Relaxed structures from a DFT study of these cases:
- (cyclopentadienyl)tris(dimethylamido)hafnium adsorbed on a full inhibitor layer of C6H6 (bound by C6H6 → C6H6*; 2.5 per nm²) on bare Ru(0001)
- the reaction HfCp(NMe2)3 → C11H22HfN3* + H* (by C-H scission; HfCp(NMe2)3 = (cyclopentadienyl)tris(dimethylamido)hafnium) at a full inhibitor layer of C6H6 (bound by C6H6 → C6H6*; 2.5 per nm²) on bare Ru(0001)
- the reaction HfCp(NMe2)3 → Hf(C5H5)(NMe2)2* + NMe2* (HfCp(NMe2)3 = (cyclopentadienyl)tris(dimethylamido)hafnium) at a full inhibitor layer of C6H6 (bound by C6H6 → C6H6*; 2.5 per nm²) on bare Ru(0001)
- (cyclopentadienyl)tris(dimethylamido)hafnium adsorbed on a full inhibitor layer of C6H6 (bound by C6H6 → C6H6*; 2.5 per nm²), less one molecule per cell, on bare Ru(0001)
- the reaction HfCp(NMe2)3 → C11H22HfN3* + H* (by C-H scission; HfCp(NMe2)3 = (cyclopentadienyl)tris(dimethylamido)hafnium) at a full inhibitor layer of C6H6 (bound by C6H6 → C6H6*; 2.5 per nm²), less one molecule per cell, on bare Ru(0001)

They can include metastable forms and reference structures, such as a clean host or a free molecule. Learned potentials proposed many of the starting structures, and made any amorphous part.

A slab (C18H18Ru100), relaxed in r2SCAN+rVV10 with the first 50 atoms held:
136
Lattice="13.485 0 0 -6.7425 11.6784 0 0 0 22.5" pbc="T T F"
Ru 0 1.557 6
Ru 2.697 1.557 6
Ru 5.394 1.557 6
Ru 8.091 1.557 6
Ru 10.788 1.557 6
Ru -1.349 3.893 6
Ru 1.348 3.893 6
Ru 4.045 3.893 6
Ru 6.742 3.893 6
Ru 9.439 3.893 6
Ru -2.697 6.229 6
Ru 0 6.229 6
Ru 2.697 6.229 6
Ru 5.394 6.229 6
Ru 8.091 6.229 6
Ru -4.046 8.564 6
Ru -1.349 8.564 6
Ru 1.348 8.564 6
Ru 4.045 8.564 6
Ru 6.742 8.564 6
Ru -5.394 10.9 6
Ru -2.697 10.9 6
Ru 0 10.9 6
Ru 2.697 10.9 6
Ru 5.394 10.9 6
Ru 1.348 0.779 8.126
Ru 4.045 0.779 8.126
Ru 6.742 0.779 8.126
Ru 9.439 0.779 8.126
Ru 12.136 0.779 8.126
Ru 0 3.114 8.126
Ru 2.697 3.114 8.126
Ru 5.394 3.114 8.126
Ru 8.091 3.114 8.126
Ru 10.788 3.114 8.126
Ru -1.349 5.45 8.126
Ru 1.348 5.45 8.126
Ru 4.045 5.45 8.126
Ru 6.742 5.45 8.126
Ru 9.439 5.45 8.126
Ru -2.697 7.786 8.126
Ru 0 7.786 8.126
Ru 2.697 7.786 8.126
Ru 5.394 7.786 8.126
Ru 8.091 7.786 8.126
Ru -4.046 10.121 8.126
Ru -1.349 10.121 8.126
Ru 1.348 10.121 8.126
Ru 4.045 10.121 8.126
Ru 6.742 10.121 8.126
Ru 2.7 1.557 10.231
Ru 5.388 1.553 10.25
Ru 10.789 1.558 10.235
Ru -1.351 3.892 10.226
Ru -2.703 6.234 10.245
Ru -4.037 8.562 10.246
Ru -1.355 8.557 10.232
Ru 1.349 8.569 10.244
Ru 4.046 8.562 10.224
Ru 6.741 8.569 10.244
Ru -2.697 10.909 10.238
Ru -0.008 1.57 10.266
Ru 8.096 1.566 10.253
Ru 1.348 3.901 10.257
Ru 4.049 3.89 10.262
Ru 6.746 3.893 10.262
Ru 9.446 3.897 10.258
Ru 0.003 6.224 10.25
Ru 2.706 6.227 10.266
Ru 5.389 6.225 10.254
Ru 8.087 6.227 10.259
Ru -5.402 10.911 10.26
Ru 0.004 10.911 10.254
Ru 2.696 10.897 10.256
Ru 5.395 10.896 10.267
Ru 1.327 0.772 12.282
Ru 6.796 0.794 12.291
Ru 9.397 0.793 12.283
Ru 12.148 0.777 12.3
Ru 2.744 3.104 12.288
Ru 5.4 3.124 12.305
Ru 8.068 3.114 12.301
Ru 1.372 5.431 12.306
Ru 4.049 5.386 12.322
Ru 6.771 5.413 12.3
Ru -1.355 5.49 12.334
Ru 9.391 5.482 12.311
Ru 8.107 7.746 12.282
Ru -0.006 7.781 12.274
Ru 2.661 7.769 12.338
Ru 5.433 7.761 12.344
Ru -4.106 10.131 12.339
Ru -1.287 10.128 12.339
Ru 1.356 10.148 12.295
Ru 4.043 10.158 12.345
Ru 6.734 10.155 12.301
Ru 4.048 0.774 12.374
Ru 0.037 3.117 12.355
Ru 10.762 3.09 12.351
Ru -2.707 7.84 12.356
C 4.083 -0.001 14.436
C 12.033 2.468 14.43
C -0.025 4.484 14.405
C -2.491 4.71 14.416
C 4.079 7.139 14.409
C -2.728 8.696 14.418
C 2.815 9.265 14.407
C 5.287 9.293 14.415
C -0.139 3.057 14.494
C 10.85 3.277 14.487
C -1.198 5.33 14.466
C 2.814 7.826 14.472
C 5.322 7.855 14.482
C -1.473 9.448 14.465
C -3.946 9.505 14.469
C 4.043 10.012 14.484
C -3.909 10.927 14.465
C -1.444 10.87 14.464
H 11.946 1.417 14.712
H 0.933 4.926 14.69
H 10.127 5.312 14.693
H 4.093 6.081 14.683
H 1.899 9.787 14.693
H 6.193 9.836 14.697
H -0.585 8.918 14.808
H -4.853 9.014 14.814
H -0.53 11.363 14.787
H -4.803 11.457 14.788
H 0.681 2.477 14.903
H 9.937 2.865 14.901
H -1.098 6.318 14.902
H 1.963 7.319 14.912
H 6.192 7.36 14.897
H 4.023 11.008 14.912
H 4.107 0.928 15.004
H -2.758 7.769 14.994

A slab (C29H41HfN3Ru100), relaxed in r2SCAN+rVV10 with the first 50 atoms held:
174
Lattice="13.485 0 0 -6.7425 11.6784 0 0 0 27.5" pbc="T T F"
Ru 0 1.557 6
Ru 2.697 1.557 6
Ru 5.394 1.557 6
Ru 8.091 1.557 6
Ru 10.788 1.557 6
Ru -1.349 3.893 6
Ru 1.348 3.893 6
Ru 4.045 3.893 6
Ru 6.742 3.893 6
Ru 9.439 3.893 6
Ru -2.697 6.229 6
Ru 0 6.229 6
Ru 2.697 6.229 6
Ru 5.394 6.229 6
Ru 8.091 6.229 6
Ru -4.046 8.564 6
Ru -1.349 8.564 6
Ru 1.348 8.564 6
Ru 4.045 8.564 6
Ru 6.742 8.564 6
Ru -5.394 10.9 6
Ru -2.697 10.9 6
Ru 0 10.9 6
Ru 2.697 10.9 6
Ru 5.394 10.9 6
Ru 1.348 0.779 8.126
Ru 4.045 0.779 8.126
Ru 6.742 0.779 8.126
Ru 9.439 0.779 8.126
Ru 12.136 0.779 8.126
Ru 0 3.114 8.126
Ru 2.697 3.114 8.126
Ru 5.394 3.114 8.126
Ru 8.091 3.114 8.126
Ru 10.788 3.114 8.126
Ru -1.349 5.45 8.126
Ru 1.348 5.45 8.126
Ru 4.045 5.45 8.126
Ru 6.742 5.45 8.126
Ru 9.439 5.45 8.126
Ru -2.697 7.786 8.126
Ru 0 7.786 8.126
Ru 2.697 7.786 8.126
Ru 5.394 7.786 8.126
Ru 8.091 7.786 8.126
Ru -4.046 10.121 8.126
Ru -1.349 10.121 8.126
Ru 1.348 10.121 8.126
Ru 4.045 10.121 8.126
Ru 6.742 10.121 8.126
Ru 2.698 1.552 10.225
Ru 10.79 1.563 10.233
Ru -1.35 3.891 10.233
Ru 1.35 3.898 10.249
Ru 9.447 3.891 10.249
Ru -2.706 6.241 10.238
Ru 0.008 6.221 10.238
Ru 2.696 6.211 10.239
Ru -4.035 8.562 10.242
Ru -1.356 8.557 10.238
Ru 1.346 8.575 10.234
Ru 4.054 8.561 10.241
Ru 6.738 8.561 10.234
Ru -5.396 10.905 10.249
Ru -2.699 10.904 10.228
Ru 0.014 10.909 10.244
Ru 2.694 10.898 10.245
Ru -0.004 1.556 10.253
Ru 5.391 1.551 10.256
Ru 8.099 1.566 10.267
Ru 4.055 3.885 10.272
Ru 6.743 3.907 10.261
Ru 5.391 6.241 10.255
Ru 8.073 6.234 10.263
Ru 5.396 10.896 10.252
Ru 1.33 0.75 12.273
Ru 4.03 0.758 12.336
Ru 6.795 0.76 12.281
Ru 9.435 0.796 12.285
Ru 12.172 0.768 12.273
Ru 0.027 3.062 12.34
Ru 2.719 3.108 12.281
Ru 5.413 3.091 12.335
Ru 8.11 3.125 12.332
Ru 10.825 3.107 12.349
Ru 3.989 5.411 12.284
Ru -1.386 5.505 12.34
Ru 9.445 5.499 12.27
Ru 2.667 7.725 12.333
Ru 0.003 7.782 12.26
Ru 8.092 7.763 12.293
Ru -4.104 10.122 12.326
Ru -1.29 10.121 12.33
Ru 1.405 10.122 12.348
Ru 4.082 10.164 12.344
Ru 6.727 10.159 12.271
Ru 1.325 5.395 12.359
Ru 6.724 5.413 12.433
Ru -2.729 7.835 12.356
Ru 5.37 7.813 12.415
H 6.738 7.002 13.35
C 6.742 4.143 14.088
C 4.013 0.105 14.413
C 11.444 3.418 14.428
C -2.013 4.879 14.44
C 0.508 4.965 14.417
C 2.134 8.238 14.449
C -2.735 8.812 14.41
C 2.075 9.699 14.42
C -3.96 11.011 14.443
C -1.496 11.003 14.425
C -0.732 2.772 14.462
C 0.485 3.506 14.475
C -0.797 5.623 14.465
C 3.37 7.532 14.452
C 4.658 8.218 14.46
C -3.97 9.591 14.461
C -1.495 9.579 14.459
C 4.594 9.676 14.483
C 3.363 10.384 14.468
C 7.958 3.523 14.62
H 8.93 3.994 14.625
C 5.656 3.355 14.682
H 4.612 3.647 14.688
H -4.87 11.526 14.749
H -0.583 11.511 14.727
H -0.698 1.732 14.779
H 1.391 3.002 14.806
H -2.914 5.396 14.771
H 3.368 6.493 14.776
H -0.836 6.643 14.836
H 1.247 7.707 14.785
H -4.875 9.091 14.785
H -0.608 9.076 14.833
H 5.482 10.209 14.816
H 3.365 11.426 14.781
H 4.002 1.035 14.975
H 10.672 2.939 15.032
H 1.312 5.45 14.976
H -2.738 7.875 14.972
H 1.27 10.166 14.99
H 5.418 7.769 15.096
H 8.929 6.894 15.35
C 7.605 2.406 15.447
H 7.185 6.768 15.414
C 6.215 2.307 15.486
H 8.3 1.751 15.954
C 8.074 6.889 16.045
H 5.66 1.582 16.064
H 3.006 5.01 16.475
H 8.013 7.882 16.519
Hf 6.751 4.413 16.776
H 3.88 3.527 16.9
N 8.157 5.839 17.031
H 4.053 7.207 17.13
C 3.727 4.573 17.184
N 4.978 5.302 17.214
H -3.237 5.938 17.336
C 4.787 6.645 17.727
H 5.728 7.197 17.719
H 8.975 2.786 17.901
C 9.301 5.988 17.897
H 3.243 4.572 18.172
H 9.284 6.96 18.412
N 7.037 3.373 18.492
H 8.043 1.513 18.714
C 8.243 2.596 18.691
H 9.31 5.205 18.656
H 4.417 6.623 18.763
H 5.238 3.83 19.463
H 8.728 2.858 19.643
C 6.133 3.227 19.613
H 5.825 2.179 19.752
H 6.609 3.549 20.551

A slab (C29H41HfN3Ru100), relaxed in r2SCAN+rVV10 with the first 50 atoms held:
174
Lattice="13.485 0 0 -6.7425 11.6784 0 0 0 27.5" pbc="T T F"
Ru 0 1.557 6
Ru 2.697 1.557 6
Ru 5.394 1.557 6
Ru 8.091 1.557 6
Ru 10.788 1.557 6
Ru -1.349 3.893 6
Ru 1.348 3.893 6
Ru 4.045 3.893 6
Ru 6.742 3.893 6
Ru 9.439 3.893 6
Ru -2.697 6.229 6
Ru 0 6.229 6
Ru 2.697 6.229 6
Ru 5.394 6.229 6
Ru 8.091 6.229 6
Ru -4.046 8.564 6
Ru -1.349 8.564 6
Ru 1.348 8.564 6
Ru 4.045 8.564 6
Ru 6.742 8.564 6
Ru -5.394 10.9 6
Ru -2.697 10.9 6
Ru 0 10.9 6
Ru 2.697 10.9 6
Ru 5.394 10.9 6
Ru 1.348 0.779 8.126
Ru 4.045 0.779 8.126
Ru 6.742 0.779 8.126
Ru 9.439 0.779 8.126
Ru 12.136 0.779 8.126
Ru 0 3.114 8.126
Ru 2.697 3.114 8.126
Ru 5.394 3.114 8.126
Ru 8.091 3.114 8.126
Ru 10.788 3.114 8.126
Ru -1.349 5.45 8.126
Ru 1.348 5.45 8.126
Ru 4.045 5.45 8.126
Ru 6.742 5.45 8.126
Ru 9.439 5.45 8.126
Ru -2.697 7.786 8.126
Ru 0 7.786 8.126
Ru 2.697 7.786 8.126
Ru 5.394 7.786 8.126
Ru 8.091 7.786 8.126
Ru -4.046 10.121 8.126
Ru -1.349 10.121 8.126
Ru 1.348 10.121 8.126
Ru 4.045 10.121 8.126
Ru 6.742 10.121 8.126
Ru 2.692 1.551 10.238
Ru 10.789 1.56 10.229
Ru -1.351 3.889 10.234
Ru 1.349 3.898 10.246
Ru -2.703 6.231 10.242
Ru 0.011 6.226 10.228
Ru 2.695 6.215 10.243
Ru 5.392 6.227 10.248
Ru 8.073 6.237 10.247
Ru -4.041 8.565 10.245
Ru -1.35 8.561 10.243
Ru 1.346 8.569 10.245
Ru 4.044 8.566 10.224
Ru 6.742 8.571 10.222
Ru -2.698 10.9 10.221
Ru -0.005 1.545 10.259
Ru 5.399 1.558 10.261
Ru 8.097 1.558 10.263
Ru 4.052 3.89 10.27
Ru 6.743 3.91 10.272
Ru 9.445 3.888 10.252
Ru -5.396 10.9 10.26
Ru 0.002 10.909 10.261
Ru 2.695 10.892 10.263
Ru 5.387 10.888 10.265
Ru 1.325 0.744 12.292
Ru 4.033 0.786 12.317
Ru 6.798 0.764 12.296
Ru 9.436 0.807 12.283
Ru 12.153 0.766 12.282
Ru 0.03 3.051 12.335
Ru 2.709 3.126 12.28
Ru 5.407 3.116 12.343
Ru 8.103 3.1 12.337
Ru 4.003 5.418 12.292
Ru -1.387 5.498 12.338
Ru 9.45 5.495 12.278
Ru 2.665 7.744 12.344
Ru -2.706 7.794 12.298
Ru 0.01 7.773 12.266
Ru 5.406 7.779 12.309
Ru 8.083 7.768 12.293
Ru -4.096 10.089 12.346
Ru -1.306 10.099 12.339
Ru 1.363 10.145 12.314
Ru 6.733 10.133 12.294
Ru 10.824 3.113 12.355
Ru 1.311 5.408 12.359
Ru 4.035 10.158 12.371
Ru 6.713 5.435 12.451
H 8.066 6.263 13.377
C 6.693 4.175 14.105
C 3.963 0.447 14.429
C 11.474 3.469 14.427
C -1.949 4.931 14.448
C 0.579 4.964 14.418
C 3.773 7.253 14.39
C 5.087 7.864 14.415
C -2.712 9.246 14.369
C 5.17 9.303 14.422
C 2.711 9.486 14.393
C -4.003 11.353 14.408
C -1.523 11.408 14.392
C -0.715 2.795 14.455
C 0.518 3.503 14.462
C -0.715 5.647 14.46
C 2.585 8.045 14.472
C -3.979 9.925 14.481
C -1.474 9.979 14.469
C 3.997 10.119 14.516
C 7.915 3.567 14.642
H 8.896 4.019 14.587
H -2.689 8.187 14.642
H 1.82 0.181 14.709
H 6.12 0.273 14.669
H 4.569 3.716 14.741
H 3.722 6.208 14.696
H 6.123 9.756 14.707
H 1.838 10.087 14.671
H -0.703 1.755 14.777
H 1.411 2.977 14.798
C 5.614 3.428 14.755
H -2.836 5.46 14.788
H -0.727 6.674 14.821
H 3.933 1.418 14.907
H 5.878 7.291 14.879
H 1.677 7.624 14.89
H -4.835 9.385 14.868
H -0.603 9.492 14.895
H 4.067 11.126 14.911
H 10.697 3.009 15.04
H 1.382 5.417 15.003
C 6.177 2.452 15.638
C 7.571 2.526 15.557
H 7.711 7.279 15.579
H -4.03 7.097 15.687
H 8.281 1.925 16.109
H 5.617 1.787 16.279
C 8.532 7.112 16.285
Hf 6.775 4.655 16.667
H 3.023 5.669 16.763
H 3.848 4.11 16.943
N 8.352 5.888 17.029
H 8.588 7.988 16.952
N 5.119 5.789 17.085
H 4.334 7.755 17.076
C 3.837 5.147 17.292
H -3.064 5.571 17.343
H 6.061 7.634 17.446
C 5.095 7.146 17.588
H 7.157 1.554 17.946
C 9.479 5.653 17.908
N 6.88 3.592 18.408
H 3.563 5.129 18.359
H 9.339 4.729 18.47
H 9.604 6.479 18.624
H 4.86 7.17 18.665
C 7.034 2.211 18.803
H 6.627 5.475 19.339
H 6.161 1.859 19.375
H 7.911 2.079 19.454
C 6.701 4.416 19.596
H 5.792 4.136 20.148
H 7.551 4.303 20.286

A slab (C18H18Ru100), relaxed in r2SCAN+rVV10 with the first 50 atoms held:
136
Lattice="13.485 0 0 -6.7425 11.6784 0 0 0 22.5" pbc="T T F"
Ru 0 1.557 6
Ru 2.697 1.557 6
Ru 5.394 1.557 6
Ru 8.091 1.557 6
Ru 10.788 1.557 6
Ru -1.349 3.893 6
Ru 1.348 3.893 6
Ru 4.045 3.893 6
Ru 6.742 3.893 6
Ru 9.439 3.893 6
Ru -2.697 6.229 6
Ru 0 6.229 6
Ru 2.697 6.229 6
Ru 5.394 6.229 6
Ru 8.091 6.229 6
Ru -4.046 8.564 6
Ru -1.349 8.564 6
Ru 1.348 8.564 6
Ru 4.045 8.564 6
Ru 6.742 8.564 6
Ru -5.394 10.9 6
Ru -2.697 10.9 6
Ru 0 10.9 6
Ru 2.697 10.9 6
Ru 5.394 10.9 6
Ru 1.348 0.779 8.126
Ru 4.045 0.779 8.126
Ru 6.742 0.779 8.126
Ru 9.439 0.779 8.126
Ru 12.136 0.779 8.126
Ru 0 3.114 8.126
Ru 2.697 3.114 8.126
Ru 5.394 3.114 8.126
Ru 8.091 3.114 8.126
Ru 10.788 3.114 8.126
Ru -1.349 5.45 8.126
Ru 1.348 5.45 8.126
Ru 4.045 5.45 8.126
Ru 6.742 5.45 8.126
Ru 9.439 5.45 8.126
Ru -2.697 7.786 8.126
Ru 0 7.786 8.126
Ru 2.697 7.786 8.126
Ru 5.394 7.786 8.126
Ru 8.091 7.786 8.126
Ru -4.046 10.121 8.126
Ru -1.349 10.121 8.126
Ru 1.348 10.121 8.126
Ru 4.045 10.121 8.126
Ru 6.742 10.121 8.126
Ru 2.694 1.552 10.244
Ru 10.786 1.561 10.233
Ru -1.357 3.889 10.236
Ru 1.349 3.899 10.246
Ru 9.446 3.891 10.249
Ru 0.01 6.225 10.233
Ru 2.697 6.22 10.245
Ru -1.353 8.562 10.243
Ru 1.348 8.566 10.25
Ru 4.048 8.563 10.227
Ru 6.743 8.565 10.235
Ru -2.698 10.901 10.224
Ru -0.006 1.545 10.26
Ru 5.4 1.553 10.255
Ru 8.093 1.56 10.261
Ru 4.05 3.893 10.259
Ru 6.741 3.893 10.263
Ru -2.708 6.228 10.253
Ru 5.387 6.23 10.257
Ru 8.079 6.229 10.253
Ru -4.039 8.563 10.257
Ru -5.392 10.898 10.268
Ru -0.003 10.907 10.265
Ru 2.692 10.895 10.258
Ru 5.389 10.884 10.265
Ru 1.326 0.752 12.299
Ru 4.049 0.82 12.344
Ru 6.8 0.806 12.32
Ru 9.424 0.817 12.289
Ru 12.157 0.761 12.282
Ru 0.026 3.055 12.337
Ru 2.726 3.141 12.281
Ru 8.083 3.113 12.303
Ru 5.414 3.152 12.3
Ru 4.044 5.393 12.312
Ru 6.757 5.425 12.301
Ru -1.384 5.497 12.339
Ru 9.396 5.485 12.29
Ru 8.102 7.742 12.283
Ru -2.719 7.775 12.296
Ru 0.009 7.78 12.274
Ru 2.669 7.756 12.335
Ru -1.313 10.098 12.334
Ru 1.353 10.145 12.304
Ru 6.741 10.128 12.302
Ru 10.795 3.114 12.371
Ru 1.307 5.412 12.356
Ru 5.431 7.769 12.35
Ru -4.074 10.095 12.353
Ru 4.027 10.15 12.356
C 11.44 3.51 14.437
C 0.56 4.961 14.417
C 3.896 7.169 14.415
C 5.331 9.181 14.426
C 2.873 9.422 14.409
C -2.704 9.475 14.411
C -3.952 11.608 14.417
C -1.48 11.624 14.404
C 4.024 0.672 14.48
C -0.764 2.813 14.46
C 0.481 3.501 14.467
C -1.965 4.967 14.462
C -0.723 5.662 14.468
C 5.215 7.75 14.485
C 2.717 7.985 14.468
C 4.169 10.029 14.495
C -3.959 10.172 14.493
C -1.451 10.185 14.467
H 1.871 0.449 14.701
H 6.174 0.483 14.677
H 3.803 6.117 14.692
H -2.704 8.42 14.694
H 6.286 9.625 14.71
H 2.016 10.036 14.696
H -0.768 1.773 14.781
H 1.364 2.968 14.812
H -2.853 5.505 14.785
H -0.717 6.694 14.815
H 4.026 1.672 14.896
H 6.022 7.162 14.906
H 1.808 7.581 14.899
H -4.814 9.661 14.919
H -0.589 9.696 14.91
H 4.267 11.03 14.901
H 10.63 3.061 15.01
H 1.376 5.404 14.991
